Relaxed point defects in LiNbSSe (Pnma)

Each is one defect in a periodic cell, named by the atoms that it adds and removes. Nearby atoms may have rearranged, and its site needn't be the most stable one. Unless it was free, the lattice is the bulk crystal's, which may come from another functional.

Li in place of one Se atom (Li25Nb24S24Se23, charge -1), loosely relaxed in r2SCAN+rVV10:
96
Lattice="0 0 11.8892 0 -10.3004 5.9446 13.1293 0 0" pbc="T T T"
Li 0.101 -0.841 1.324
Nb 9.822 -0.86 1.492
Nb 3.255 -0.745 1.571
Li 6.706 -1.007 1.88
S 8.315 -2.601 2.519
Se 11.55 -2.576 2.46
Se 1.593 -4.285 3.48
S 4.84 -4.286 3.455
Se 1.557 -0.863 3.518
S 4.86 -0.828 3.474
Li 6.465 -5.995 4.289
Nb 3.296 -6.03 4.438
Li 6.458 -2.592 4.351
Nb 9.846 -6.019 4.466
Nb 3.304 -2.568 4.47
Nb 9.871 -2.581 4.471
Li 13.094 -6.002 4.631
Li 13.081 -2.593 4.628
Se 8.092 -7.759 5.438
Se 8.142 -4.297 5.437
Se 8.149 -0.863 5.431
S 11.379 -7.73 5.469
S 11.398 -4.307 5.476
S 11.406 -0.858 5.471
Li 5.357 -9.659 6.192
S 1.711 -9.462 6.389
S 1.747 -6.066 6.431
S 1.743 -2.6 6.432
Se 5.004 -6.13 6.453
Se 4.995 -2.591 6.476
Li 0.12 -7.757 7.258
Li 0.12 -4.328 7.28
Li 0.104 -0.866 7.277
Nb 3.296 -7.889 7.418
Nb 9.818 -7.73 7.432
Nb 3.288 -4.33 7.428
Nb 9.829 -4.291 7.434
Nb 3.268 -0.858 7.437
Nb 9.84 -0.867 7.428
Li 6.589 -4.328 7.58
Li 6.6 -0.886 7.57
Li 6.684 -7.628 7.718
S 8.27 -9.448 8.442
Se 11.538 -9.442 8.401
Se 11.545 -6.013 8.401
S 8.286 -2.571 8.439
Se 11.543 -2.583 8.416
S 8.3 -5.996 8.454
S 4.857 -7.779 9.371
Se 1.59 -7.729 9.414
Se 1.612 -4.284 9.436
S 4.842 -4.278 9.401
Se 1.558 -0.866 9.415
S 4.844 -0.793 9.424
Li 6.466 -2.57 10.242
Li 6.466 -9.437 10.284
Li 6.462 -6.004 10.264
Nb 3.297 -9.449 10.422
Nb 9.86 -9.442 10.407
Nb 3.317 -6.013 10.394
Nb 9.862 -6.003 10.408
Nb 9.835 -2.561 10.411
Nb 3.308 -2.522 10.408
Li 13.079 -9.429 10.574
Li 13.089 -5.998 10.55
Li 13.1 -2.573 10.566
Se 8.149 -7.72 11.375
S 11.404 -7.718 11.408
Se 8.136 -4.286 11.383
S 11.393 -4.276 11.409
S 11.376 -0.856 11.414
Se 8.083 -0.813 11.399
S 1.727 -9.437 12.377
Se 4.99 -9.432 12.42
S 1.746 -5.977 12.354
Se 4.999 -5.978 12.403
S 1.737 -2.53 12.372
Se 5.006 -2.44 12.432
Li 0.097 -7.709 13.202
Li 0.118 -4.258 13.208
Nb 3.269 -7.699 13.37
Nb 9.843 -7.716 13.374
Nb 9.835 -4.298 13.377
Nb 3.283 -4.245 13.37
Li 6.602 -7.671 13.5
Li 6.59 -4.256 13.528
S 8.32 -9.439 14.348
Se 11.55 -9.442 14.345
S 8.293 -6.01 14.385
Se 11.55 -6.001 14.356
Se 1.543 -7.693 15.34
S 4.845 -7.728 15.345
Li 6.52 -9.384 15.85
Nb 3.241 -9.385 16.312
Nb 9.847 -9.442 16.347
Li 13.078 -9.442 16.5

Li in place of one Se atom (Li25Nb24S24Se23, charge -2, atomic moments summing to 0.8 μB), relaxed in r2SCAN+rVV10:
96
Lattice="0 0 11.8892 0 -10.3004 5.9446 13.1293 0 0" pbc="T T T"
Li 0.127 -0.835 1.32
Nb 9.819 -0.857 1.492
Nb 3.255 -0.835 1.532
Li 6.682 -0.996 1.86
S 8.309 -2.597 2.517
Se 11.551 -2.572 2.458
S 4.855 -0.839 3.448
Se 1.592 -4.286 3.482
S 4.839 -4.286 3.453
Se 1.55 -0.855 3.519
Li 6.459 -5.989 4.286
Li 6.443 -2.584 4.337
Nb 3.3 -6.027 4.448
Nb 9.849 -6.014 4.464
Nb 3.301 -2.564 4.467
Nb 9.87 -2.576 4.47
Li 13.103 -5.998 4.625
Li 13.095 -2.582 4.625
Se 8.094 -7.747 5.437
Se 8.143 -4.292 5.432
Se 8.144 -0.861 5.43
S 11.383 -7.728 5.472
S 11.401 -4.3 5.475
S 11.403 -0.854 5.475
Li 5.272 -9.7 6.254
S 1.759 -9.454 6.408
Se 5.025 -6.081 6.447
S 1.741 -6.04 6.422
S 1.743 -2.589 6.432
Se 4.999 -2.581 6.47
Li 0.141 -7.759 7.258
Li 0.125 -4.315 7.28
Li 0.114 -0.86 7.279
Nb 3.314 -7.797 7.411
Nb 9.816 -7.728 7.431
Nb 3.288 -4.317 7.423
Nb 9.828 -4.29 7.433
Nb 3.274 -0.857 7.442
Nb 9.834 -0.861 7.432
Li 6.585 -4.316 7.58
Li 6.592 -0.874 7.582
Li 6.644 -7.64 7.682
S 8.261 -9.445 8.441
Se 11.537 -9.44 8.4
Se 11.545 -6.012 8.401
S 8.284 -2.57 8.44
Se 11.54 -2.579 8.416
S 8.298 -5.996 8.453
S 4.867 -7.763 9.368
Se 1.582 -7.732 9.419
Se 1.606 -4.286 9.433
S 4.841 -4.281 9.399
Se 1.555 -0.868 9.422
S 4.86 -0.807 9.427
Li 6.459 -2.579 10.236
Li 6.45 -9.437 10.271
Li 6.451 -6.009 10.252
Nb 3.3 -9.448 10.406
Nb 9.858 -9.442 10.408
Nb 3.312 -6.016 10.392
Nb 9.861 -6.006 10.409
Nb 9.835 -2.559 10.412
Nb 3.306 -2.533 10.415
Li 13.102 -6.006 10.55
Li 13.1 -9.431 10.574
Li 13.103 -2.579 10.562
Se 8.146 -7.721 11.376
S 11.403 -7.72 11.412
Se 8.137 -4.288 11.382
S 11.391 -4.277 11.409
S 11.378 -0.853 11.417
Se 8.079 -0.814 11.402
S 1.738 -9.438 12.374
Se 4.992 -9.434 12.412
S 1.745 -5.99 12.355
Se 5.002 -5.989 12.4
S 1.722 -2.563 12.362
Se 5.023 -2.481 12.419
Li 0.111 -7.717 13.208
Li 0.12 -4.271 13.21
Nb 3.274 -7.705 13.377
Nb 9.839 -7.718 13.376
Nb 3.282 -4.262 13.365
Nb 9.833 -4.296 13.378
Li 6.591 -7.685 13.51
Li 6.586 -4.264 13.527
S 8.308 -9.437 14.359
Se 11.55 -9.441 14.351
S 8.292 -6.009 14.386
Se 11.55 -6.002 14.353
Se 1.545 -7.697 15.353
S 4.853 -7.73 15.35
Li 6.509 -9.376 15.907
Nb 3.266 -9.406 16.31
Nb 9.845 -9.439 16.353
Li 13.107 -9.442 16.522

Li in place of one S atom (Li25Nb24S23Se24, charge -1, atomic moments summing to 1.7 μB), relaxed in r2SCAN+rVV10:
96
Lattice="0 0 11.8892 0 -10.3004 5.9446 13.1293 0 0" pbc="T T T"
Li 13.089 -1.219 1.242
Nb 3.311 -0.911 1.507
Nb 9.851 -0.863 1.484
Li 6.604 -0.837 1.64
S 8.297 -2.57 2.498
Se 11.532 -2.617 2.478
Se 1.594 -4.298 3.494
S 4.837 -4.295 3.46
Se 1.538 -0.888 3.465
S 4.86 -0.858 3.47
Li 6.471 -6.017 4.289
Li 6.474 -2.564 4.303
Nb 3.303 -6.025 4.472
Nb 9.856 -6.006 4.458
Nb 3.306 -2.568 4.466
Nb 9.859 -2.576 4.469
Li 13.087 -5.973 4.573
Li 13.078 -2.591 4.634
Se 8.151 -7.73 5.435
Se 8.136 -4.287 5.427
Se 8.158 -0.843 5.425
S 11.41 -7.715 5.458
S 11.395 -4.294 5.475
S 11.409 -0.864 5.472
S 1.745 -6.001 6.426
S 1.732 -2.571 6.429
Se 4.949 -9.441 6.48
Se 5.035 -5.982 6.451
Se 4.992 -2.554 6.47
Li 13.09 -7.365 7.188
Li 0.118 -4.266 7.277
Li 0.109 -0.858 7.303
Nb 9.85 -7.723 7.428
Nb 3.286 -4.281 7.43
Nb 9.819 -4.284 7.43
Nb 9.836 -0.853 7.431
Nb 3.313 -7.672 7.453
Nb 3.26 -0.851 7.451
Li 6.606 -7.745 7.586
Li 6.618 -4.284 7.602
Li 6.61 -0.835 7.598
Li 1.233 -9.44 7.706
S 8.327 -9.443 8.435
Se 11.625 -9.442 8.35
S 8.297 -6.015 8.443
Se 11.532 -5.968 8.422
S 8.29 -2.566 8.44
Se 11.543 -2.575 8.399
Se 1.54 -7.693 9.413
S 4.859 -7.724 9.416
Se 1.598 -4.283 9.438
S 4.841 -4.288 9.402
S 4.84 -0.841 9.406
Se 1.562 -0.844 9.485
Li 6.472 -6.016 10.248
Li 6.47 -2.57 10.229
Li 6.47 -9.442 10.255
Nb 3.281 -9.44 10.378
Nb 9.895 -9.443 10.387
Nb 3.307 -6.012 10.411
Nb 9.859 -6.01 10.414
Nb 3.307 -2.558 10.417
Nb 9.86 -2.58 10.402
Li 13.085 -2.612 10.516
Li 13.075 -9.442 10.61
Li 13.078 -5.991 10.58
Se 8.157 -7.743 11.369
S 11.409 -7.72 11.418
Se 8.138 -4.298 11.37
S 11.396 -4.291 11.42
Se 8.154 -0.857 11.38
S 11.412 -0.867 11.403
S 1.724 -9.442 12.365
Se 4.959 -9.442 12.398
S 1.732 -6.014 12.375
Se 4.991 -6.027 12.416
S 1.746 -2.586 12.369
Se 5.038 -2.603 12.395
Li 0.109 -7.725 13.247
Li 0.117 -4.317 13.223
Nb 3.26 -7.729 13.397
Nb 9.835 -7.733 13.376
Nb 3.285 -4.301 13.378
Nb 9.819 -4.303 13.373
Li 6.611 -7.75 13.54
Li 6.619 -4.303 13.545
Se 11.556 -9.443 14.347
Se 11.541 -6.01 14.345
S 8.297 -9.443 14.389
S 8.288 -6.019 14.384
Se 1.558 -7.741 15.43
S 4.84 -7.741 15.352
Li 6.439 -9.442 16.243
Nb 9.869 -9.443 16.349
Nb 3.289 -9.44 16.38
Li 13.07 -9.442 16.51

Li in place of one S atom (Li25Nb24S23Se24, charge -3), loosely relaxed in r2SCAN+rVV10:
96
Lattice="0 0 11.8892 0 -10.3004 5.9446 13.1293 0 0" pbc="T T T"
Li 13.117 -1.204 1.232
Nb 3.327 -0.951 1.518
Nb 9.855 -0.833 1.497
Li 6.598 -0.834 1.638
S 8.292 -2.563 2.494
Se 11.537 -2.609 2.469
Se 1.504 -0.907 3.433
Se 1.606 -4.31 3.508
S 4.832 -4.307 3.476
S 4.895 -0.871 3.47
Li 6.463 -6.025 4.291
Li 6.479 -2.564 4.295
Nb 3.306 -6.061 4.51
Nb 9.85 -6.001 4.459
Nb 9.856 -2.569 4.458
Nb 3.307 -2.539 4.46
Li 13.08 -5.966 4.58
Li 13.075 -2.592 4.624
Se 8.143 -7.727 5.441
Se 8.131 -4.279 5.426
Se 8.153 -0.835 5.424
S 11.413 -7.71 5.461
S 11.392 -4.287 5.471
S 11.412 -0.854 5.464
S 1.734 -5.988 6.438
S 1.729 -2.565 6.427
Se 4.938 -9.447 6.495
Se 5.053 -5.967 6.469
Se 4.993 -2.544 6.477
Li 13.121 -7.384 7.186
Li 0.121 -4.27 7.287
Li 0.124 -0.844 7.292
Nb 9.849 -7.753 7.443
Nb 3.319 -7.643 7.435
Nb 3.285 -4.275 7.432
Nb 9.817 -4.27 7.427
Nb 9.837 -0.842 7.44
Nb 3.254 -0.855 7.471
Li 6.591 -7.75 7.59
Li 6.617 -4.278 7.619
Li 6.589 -0.819 7.606
Li 1.294 -9.447 7.672
Se 11.654 -9.437 8.338
S 8.293 -9.445 8.434
S 8.297 -6.013 8.436
Se 11.535 -5.967 8.409
S 8.284 -2.556 8.445
Se 11.548 -2.568 8.4
Se 1.519 -7.682 9.384
S 4.878 -7.72 9.406
Se 1.602 -4.278 9.445
S 4.845 -4.285 9.408
S 4.831 -0.818 9.432
Se 1.546 -0.849 9.502
Li 6.473 -6.02 10.234
Li 6.455 -2.563 10.232
Nb 3.287 -9.459 10.281
Li 6.455 -9.441 10.252
Nb 9.888 -9.436 10.352
Nb 3.313 -6.021 10.406
Nb 9.858 -6.014 10.406
Nb 3.314 -2.553 10.443
Nb 9.856 -2.597 10.407
Li 13.081 -2.614 10.523
Li 13.089 -9.441 10.585
Li 13.079 -5.99 10.564
Se 8.15 -7.742 11.37
S 11.416 -7.722 11.414
Se 8.129 -4.306 11.363
S 11.404 -4.3 11.416
Se 8.153 -0.856 11.383
S 11.42 -0.869 11.403
S 1.742 -9.445 12.329
Se 4.943 -9.445 12.382
S 1.735 -6.021 12.371
Se 4.994 -6.043 12.421
S 1.747 -2.601 12.379
Se 5.058 -2.62 12.4
Li 0.119 -7.732 13.228
Li 0.133 -4.315 13.236
Nb 3.255 -7.728 13.415
Nb 9.836 -7.744 13.385
Nb 3.291 -4.309 13.375
Nb 9.818 -4.296 13.357
Li 6.6 -7.767 13.543
Li 6.611 -4.31 13.555
Se 11.543 -6.008 14.342
S 8.289 -9.441 14.397
Se 11.564 -9.44 14.351
S 8.286 -6.018 14.38
S 4.838 -7.765 15.369
Se 1.53 -7.739 15.431
Li 6.437 -9.445 16.265
Nb 3.239 -9.421 16.432
Nb 9.869 -9.436 16.351
Li 13.072 -9.437 16.542

Li in place of one S atom (Li25Nb24S23Se24, charge -2, atomic moments summing to 0.8 μB), loosely relaxed in r2SCAN+rVV10:
96
Lattice="0 0 11.8892 0 -10.3004 5.9446 13.1293 0 0" pbc="T T T"
Li 13.116 -1.204 1.236
Nb 3.316 -0.947 1.475
Nb 9.851 -0.855 1.488
Li 6.598 -0.833 1.639
S 8.293 -2.567 2.496
Se 11.533 -2.613 2.472
Se 1.53 -0.895 3.431
Se 1.603 -4.304 3.501
S 4.836 -4.302 3.469
S 4.866 -0.86 3.461
Li 6.463 -6.024 4.291
Li 6.471 -2.559 4.297
Nb 3.308 -6.036 4.507
Nb 9.854 -6.004 4.462
Nb 3.31 -2.56 4.463
Nb 9.856 -2.575 4.463
Li 13.083 -5.966 4.579
Li 13.082 -2.587 4.622
Se 8.149 -7.729 5.437
Se 8.133 -4.283 5.428
Se 8.157 -0.839 5.425
S 11.412 -7.712 5.461
S 11.394 -4.289 5.474
S 11.408 -0.861 5.468
S 1.737 -5.984 6.433
S 1.73 -2.563 6.425
Se 4.944 -9.439 6.496
Se 5.052 -5.964 6.461
Se 4.992 -2.542 6.476
Li 13.119 -7.381 7.191
Li 0.122 -4.266 7.281
Li 0.118 -0.85 7.298
Nb 9.85 -7.725 7.431
Nb 3.324 -7.632 7.439
Nb 3.287 -4.272 7.429
Nb 9.818 -4.283 7.43
Nb 9.836 -0.85 7.436
Nb 3.254 -0.855 7.465
Li 1.306 -9.437 7.638
Li 6.597 -7.744 7.59
Li 6.618 -4.278 7.613
Li 6.594 -0.824 7.607
Se 11.63 -9.439 8.346
S 8.318 -9.44 8.436
S 8.295 -6.012 8.443
Se 11.534 -5.967 8.417
S 8.288 -2.562 8.441
Se 11.543 -2.573 8.399
Se 1.53 -7.684 9.387
S 4.871 -7.716 9.411
Se 1.6 -4.284 9.44
S 4.847 -4.289 9.404
S 4.832 -0.827 9.428
Se 1.548 -0.858 9.5
Li 6.471 -6.016 10.243
Li 6.459 -2.566 10.229
Nb 3.283 -9.43 10.325
Li 6.456 -9.44 10.252
Nb 9.892 -9.437 10.381
Nb 3.309 -6.017 10.407
Nb 9.859 -6.011 10.409
Nb 3.312 -2.568 10.436
Nb 9.856 -2.586 10.403
Li 13.077 -2.619 10.518
Li 13.087 -9.442 10.588
Li 13.082 -5.993 10.57
Se 8.154 -7.74 11.371
S 11.412 -7.72 11.417
Se 8.134 -4.3 11.368
S 11.397 -4.294 11.419
Se 8.153 -0.857 11.381
S 11.415 -0.872 11.405
S 1.731 -9.445 12.345
Se 4.945 -9.444 12.389
S 1.734 -6.023 12.374
Se 4.991 -6.042 12.423
S 1.738 -2.609 12.367
Se 5.056 -2.622 12.399
Li 0.116 -7.732 13.24
Li 0.127 -4.32 13.231
Nb 3.254 -7.735 13.411
Nb 9.835 -7.737 13.379
Nb 3.287 -4.307 13.375
Nb 9.819 -4.298 13.369
Li 6.6 -7.764 13.548
Li 6.614 -4.312 13.552
Se 11.558 -9.442 14.349
Se 11.54 -6.009 14.345
S 8.294 -9.441 14.394
S 8.287 -6.019 14.385
S 4.829 -7.762 15.374
Se 1.543 -7.739 15.44
Li 6.432 -9.445 16.263
Nb 3.243 -9.447 16.434
Nb 9.87 -9.442 16.353
Li 13.07 -9.442 16.526

Nb in place of one Li atom (Li23Nb25S24Se24, charge -2), loosely relaxed in r2SCAN+rVV10:
96
Lattice="0 0 11.8892 0 -10.3004 5.9446 13.1293 0 0" pbc="T T T"
Li 0.08 -0.858 1.32
Nb 9.829 -0.873 1.496
Nb 3.278 -0.828 1.471
Li 6.638 -0.862 1.65
S 8.287 -2.585 2.493
Se 11.564 -2.574 2.46
S 4.839 -4.29 3.442
S 4.835 -0.848 3.449
Se 1.574 -4.287 3.487
Se 1.556 -0.882 3.475
Li 6.491 -6.005 4.303
Li 6.489 -2.575 4.293
Nb 3.297 -6.003 4.449
Nb 9.858 -2.551 4.447
Nb 9.862 -6.009 4.459
Nb 3.302 -2.576 4.466
Li 13.055 -6.007 4.621
Li 13.05 -2.505 4.631
Se 8.136 -7.724 5.428
Se 8.149 -4.286 5.431
Se 8.119 -0.857 5.426
S 11.396 -7.729 5.47
S 11.404 -4.281 5.466
S 11.401 -0.835 5.485
S 1.724 -9.438 6.413
Se 5.006 -9.438 6.441
S 1.734 -6.015 6.419
S 1.729 -2.564 6.415
Se 4.988 -6.004 6.456
Se 5.003 -2.579 6.461
Li 0.072 -0.798 7.21
Li 0.075 -7.734 7.27
Li 0.073 -4.285 7.267
Nb 3.281 -7.748 7.42
Nb 9.829 -7.713 7.437
Nb 3.268 -4.288 7.43
Nb 9.839 -4.296 7.432
Nb 3.276 -0.853 7.407
Nb 9.816 -0.849 7.43
Li 6.64 -7.725 7.591
Li 6.642 -4.294 7.583
Li 6.635 -0.863 7.597
S 8.293 -9.444 8.449
Se 11.591 -9.443 8.381
S 8.281 -6.004 8.439
Se 11.564 -6.016 8.407
S 8.291 -2.588 8.443
Se 11.549 -2.568 8.4
Se 1.561 -7.699 9.426
S 4.84 -7.734 9.393
Se 1.577 -4.293 9.433
S 4.84 -4.289 9.386
Se 1.578 -0.859 9.418
S 4.835 -0.855 9.391
Li 6.487 -9.442 10.237
Li 6.491 -6.005 10.245
Li 6.492 -2.58 10.247
Nb 3.292 -9.438 10.419
Nb 9.85 -9.443 10.428
Nb 3.305 -6.009 10.41
Nb 9.856 -6.031 10.389
Nb 3.299 -2.576 10.401
Nb 9.86 -2.575 10.408
Nb 13.073 -9.431 10.617
Li 13.048 -6.086 10.586
Li 13.055 -2.576 10.558
S 11.394 -7.753 11.427
Se 8.122 -7.73 11.375
Se 8.146 -4.3 11.376
S 11.399 -4.305 11.407
Se 8.134 -0.864 11.379
S 11.399 -0.861 11.417
S 1.722 -9.437 12.358
Se 5.004 -9.438 12.395
S 1.727 -6.015 12.359
Se 5.003 -5.999 12.405
S 1.734 -2.565 12.364
Se 4.989 -2.572 12.406
Li 0.077 -7.779 13.151
Li 0.07 -4.297 13.208
Nb 3.276 -7.724 13.353
Nb 9.815 -7.738 13.383
Nb 3.266 -4.287 13.377
Nb 9.84 -4.303 13.377
Li 6.635 -7.721 13.54
Li 6.643 -4.291 13.529
Se 11.538 -9.445 14.343
Se 11.554 -6.022 14.345
S 8.265 -9.446 14.396
S 8.29 -6.002 14.391
S 4.836 -7.725 15.335
Se 1.575 -7.723 15.363
Li 6.489 -9.441 16.181
Nb 3.295 -9.438 16.337
Nb 9.853 -9.449 16.357
Li 13.052 -9.442 16.496

Nb in place of one Li atom (Li23Nb25S24Se24, charge -1, atomic moments summing to 0.8 μB), loosely relaxed in r2SCAN+rVV10:
96
Lattice="0 0 11.8892 0 -10.3004 5.9446 13.1293 0 0" pbc="T T T"
Li 0.075 -0.857 1.328
Nb 9.828 -0.872 1.49
Nb 3.272 -0.842 1.473
Li 6.637 -0.866 1.641
S 8.292 -2.583 2.495
Se 11.56 -2.572 2.461
S 4.835 -4.295 3.443
S 4.839 -0.859 3.444
Se 1.575 -4.287 3.488
Se 1.579 -0.87 3.485
Li 6.492 -6.006 4.302
Li 6.491 -2.582 4.296
Nb 3.294 -6.006 4.451
Nb 9.864 -6.007 4.457
Nb 3.303 -2.58 4.467
Nb 9.86 -2.563 4.452
Li 13.056 -6.007 4.618
Li 13.052 -2.509 4.63
Se 8.141 -7.723 5.425
Se 8.151 -4.292 5.433
Se 8.124 -0.866 5.432
S 11.397 -7.726 5.469
S 11.406 -4.284 5.466
S 11.391 -0.827 5.476
S 1.72 -9.439 6.42
Se 4.994 -9.44 6.448
S 1.73 -6.011 6.419
S 1.729 -2.565 6.416
Se 4.984 -6.002 6.456
Se 4.998 -2.578 6.462
Li 0.074 -0.803 7.215
Li 0.071 -7.733 7.276
Li 0.072 -4.285 7.268
Nb 3.273 -7.736 7.419
Nb 9.828 -7.715 7.433
Nb 3.265 -4.288 7.43
Nb 9.841 -4.294 7.432
Nb 3.273 -0.859 7.418
Nb 9.821 -0.854 7.437
Li 6.637 -7.72 7.584
Li 6.641 -4.293 7.585
Li 6.635 -0.864 7.603
S 8.285 -9.443 8.433
Se 11.556 -9.444 8.391
S 8.289 -6.004 8.439
Se 11.562 -6.017 8.407
S 8.295 -2.589 8.444
Se 11.553 -2.569 8.4
Se 1.582 -7.708 9.432
S 4.842 -7.722 9.388
Se 1.576 -4.293 9.433
S 4.837 -4.284 9.387
Se 1.575 -0.858 9.42
S 4.831 -0.854 9.396
Li 6.489 -9.441 10.237
Li 6.492 -5.999 10.243
Li 6.492 -2.579 10.246
Nb 3.318 -9.44 10.407
Nb 9.827 -9.444 10.411
Nb 3.306 -6.003 10.41
Nb 9.862 -6.021 10.393
Nb 3.295 -2.574 10.4
Nb 9.863 -2.579 10.405
Nb 13.076 -9.437 10.599
Li 13.051 -6.079 10.582
Li 13.056 -2.576 10.557
S 11.39 -7.762 11.418
Se 8.127 -7.722 11.378
Se 8.148 -4.296 11.377
S 11.402 -4.302 11.409
Se 8.139 -0.864 11.372
S 11.4 -0.862 11.414
S 1.73 -9.439 12.348
Se 4.999 -9.44 12.405
S 1.73 -6.013 12.36
Se 4.998 -6.002 12.406
S 1.73 -2.569 12.363
Se 4.985 -2.574 12.402
Li 0.078 -7.775 13.158
Li 0.071 -4.296 13.21
Nb 3.274 -7.719 13.362
Nb 9.821 -7.733 13.386
Nb 3.264 -4.288 13.376
Nb 9.841 -4.3 13.375
Li 6.635 -7.721 13.545
Li 6.641 -4.291 13.529
Se 11.54 -9.444 14.342
Se 11.555 -6.019 14.343
S 8.275 -9.445 14.394
S 8.294 -6.001 14.389
S 4.831 -7.726 15.34
Se 1.573 -7.723 15.364
Li 6.489 -9.441 16.185
Nb 3.288 -9.439 16.341
Nb 9.857 -9.447 16.353
Li 13.052 -9.442 16.497

Nb in place of one Li atom (Li23Nb25S24Se24, charge +1, atomic moments summing to 2.4 μB), loosely relaxed in r2SCAN+rVV10:
96
Lattice="0 0 11.8892 0 -10.3004 5.9446 13.1293 0 0" pbc="T T T"
Li 0.07 -0.884 1.282
Nb 9.828 -0.876 1.493
Nb 3.272 -0.845 1.477
Li 6.635 -0.857 1.655
S 8.291 -2.579 2.5
Se 11.557 -2.579 2.463
Se 1.582 -4.298 3.495
S 4.832 -4.29 3.456
Se 1.569 -0.906 3.468
S 4.818 -0.852 3.458
Li 6.492 -6.007 4.308
Li 6.488 -2.573 4.305
Nb 3.299 -6.009 4.464
Nb 9.855 -6.008 4.467
Nb 3.298 -2.584 4.479
Nb 9.854 -2.583 4.451
Li 13.055 -6.008 4.619
Li 13.058 -2.617 4.631
Se 8.14 -7.725 5.439
Se 8.142 -4.29 5.437
Se 8.146 -0.857 5.434
S 11.392 -7.722 5.471
S 11.393 -4.295 5.474
S 11.385 -0.878 5.494
S 1.724 -9.441 6.42
S 1.735 -6.008 6.423
S 1.724 -2.579 6.431
Se 4.991 -9.44 6.462
Se 4.986 -6.009 6.467
Se 4.99 -2.577 6.467
Li 0.069 -7.699 7.226
Li 0.069 -4.294 7.28
Li 0.072 -0.875 7.309
Nb 3.273 -7.735 7.422
Nb 9.828 -7.71 7.438
Nb 3.268 -4.292 7.438
Nb 9.832 -4.293 7.438
Nb 3.27 -0.873 7.435
Nb 9.823 -0.851 7.454
Li 6.636 -7.727 7.599
Li 6.635 -4.293 7.596
Li 6.633 -0.858 7.596
S 8.306 -9.443 8.45
Se 11.568 -9.443 8.36
S 8.29 -6.006 8.445
Se 11.555 -6.005 8.406
S 8.293 -2.578 8.448
Se 11.543 -2.577 8.413
Se 1.569 -7.675 9.413
S 4.819 -7.729 9.403
Se 1.582 -4.283 9.439
S 4.834 -4.29 9.401
Se 1.582 -0.86 9.441
S 4.832 -0.856 9.399
Li 6.489 -9.441 10.251
Li 6.49 -6.008 10.252
Li 6.492 -2.575 10.254
Nb 3.284 -9.44 10.409
Nb 9.86 -9.443 10.414
Nb 3.299 -5.996 10.424
Nb 9.856 -6.003 10.394
Nb 3.299 -2.573 10.41
Nb 9.855 -2.576 10.412
Nb 13.068 -9.442 10.593
Li 13.056 -5.967 10.576
Li 13.055 -2.576 10.562
Se 8.147 -7.727 11.38
S 11.387 -7.707 11.439
Se 8.143 -4.296 11.382
S 11.393 -4.29 11.418
Se 8.139 -0.86 11.385
S 11.392 -0.863 11.415
S 1.739 -9.441 12.399
Se 4.974 -9.44 12.404
S 1.723 -6.004 12.374
Se 4.989 -6.004 12.413
S 1.735 -2.574 12.368
Se 4.985 -2.572 12.414
Li 0.068 -4.289 13.225
Li 0.07 -7.71 13.251
Nb 3.27 -7.707 13.38
Nb 9.825 -7.734 13.399
Nb 3.265 -4.289 13.382
Nb 9.835 -4.293 13.383
Li 6.635 -7.725 13.541
Li 6.635 -4.292 13.54
S 8.285 -9.442 14.398
Se 11.55 -9.443 14.36
S 8.294 -6.007 14.392
Se 11.545 -6.008 14.359
S 4.833 -7.725 15.344
Se 1.581 -7.722 15.386
Li 6.49 -9.441 16.195
Nb 3.296 -9.44 16.353
Nb 9.858 -9.444 16.358
Li 13.054 -9.442 16.507

Nb in place of one Se atom (Li24Nb25S24Se23, charge +1), loosely relaxed in r2SCAN+rVV10:
96
Lattice="0 0 11.8892 0 -10.3004 5.9446 13.1293 0 0" pbc="T T T"
Li 0.018 -0.874 1.335
Nb 9.839 -0.863 1.494
Nb 3.166 -0.8 1.486
Li 6.819 -1 1.821
S 8.329 -2.611 2.521
Se 11.558 -2.584 2.466
S 4.852 -4.277 3.443
S 4.829 -0.806 3.4
Se 1.615 -4.267 3.467
Se 1.549 -0.845 3.54
Li 6.516 -6.001 4.288
Li 6.503 -2.582 4.324
Nb 3.306 -5.999 4.445
Nb 9.851 -6.021 4.467
Nb 3.316 -2.559 4.451
Nb 9.876 -2.585 4.475
Li 13.054 -5.992 4.616
Li 13.059 -2.587 4.629
Se 8.147 -4.299 5.441
Se 8.153 -0.864 5.424
Se 8.105 -7.757 5.453
S 11.384 -7.725 5.468
S 11.403 -4.306 5.473
S 11.409 -0.86 5.469
Nb 5.004 -9.518 6.362
S 1.571 -9.441 6.413
Se 5.008 -6.125 6.449
S 1.737 -6.003 6.392
S 1.77 -2.589 6.42
Se 5.008 -2.584 6.456
Li 0.027 -7.708 7.28
Li 0.079 -4.291 7.273
Li 0.074 -0.866 7.261
Nb 3.209 -7.805 7.413
Nb 9.838 -7.724 7.437
Nb 3.3 -4.321 7.415
Nb 9.843 -4.285 7.434
Nb 3.289 -0.864 7.44
Nb 9.847 -0.87 7.424
Li 6.642 -4.302 7.583
Li 6.648 -0.877 7.558
Li 6.795 -7.597 7.74
S 8.293 -9.442 8.441
Se 11.547 -9.441 8.412
Se 11.556 -6.003 8.409
S 8.297 -2.569 8.439
Se 11.554 -2.578 8.414
S 8.324 -5.98 8.462
S 4.838 -7.771 9.35
Se 1.614 -4.315 9.411
S 4.858 -4.302 9.386
Se 1.566 -0.905 9.413
S 4.837 -0.827 9.439
Se 1.566 -7.732 9.47
Li 6.518 -2.579 10.23
Li 6.505 -9.439 10.26
Li 6.502 -6.004 10.265
Nb 3.29 -9.436 10.423
Nb 9.867 -9.442 10.407
Nb 3.321 -6.016 10.397
Nb 9.873 -6.002 10.417
Nb 3.302 -2.586 10.384
Nb 9.846 -2.564 10.411
Li 13.056 -9.436 10.585
Li 13.062 -5.998 10.568
Li 13.047 -2.589 10.555
Se 8.153 -7.721 11.371
S 11.408 -7.721 11.412
Se 8.144 -4.286 11.387
S 11.402 -4.28 11.413
S 11.382 -0.859 11.411
Se 8.101 -0.819 11.403
S 1.724 -2.586 12.328
S 1.754 -9.44 12.399
Se 4.998 -9.438 12.411
S 1.771 -5.991 12.367
Se 5.008 -5.99 12.404
Se 5.005 -2.438 12.39
Li 0.072 -7.714 13.206
Li 0.074 -4.295 13.218
Nb 3.287 -7.712 13.383
Nb 9.848 -7.716 13.37
Nb 3.297 -4.25 13.358
Nb 9.844 -4.304 13.377
Li 6.649 -7.702 13.503
Li 6.643 -4.282 13.531
S 8.329 -9.443 14.34
Se 11.556 -9.443 14.343
S 8.299 -6.015 14.386
Se 11.556 -6.009 14.359
S 4.835 -7.753 15.377
Se 1.561 -7.673 15.357
Li 6.652 -9.43 15.919
Nb 9.857 -9.442 16.345
Nb 3.202 -9.436 16.373
Li 13.012 -9.441 16.49
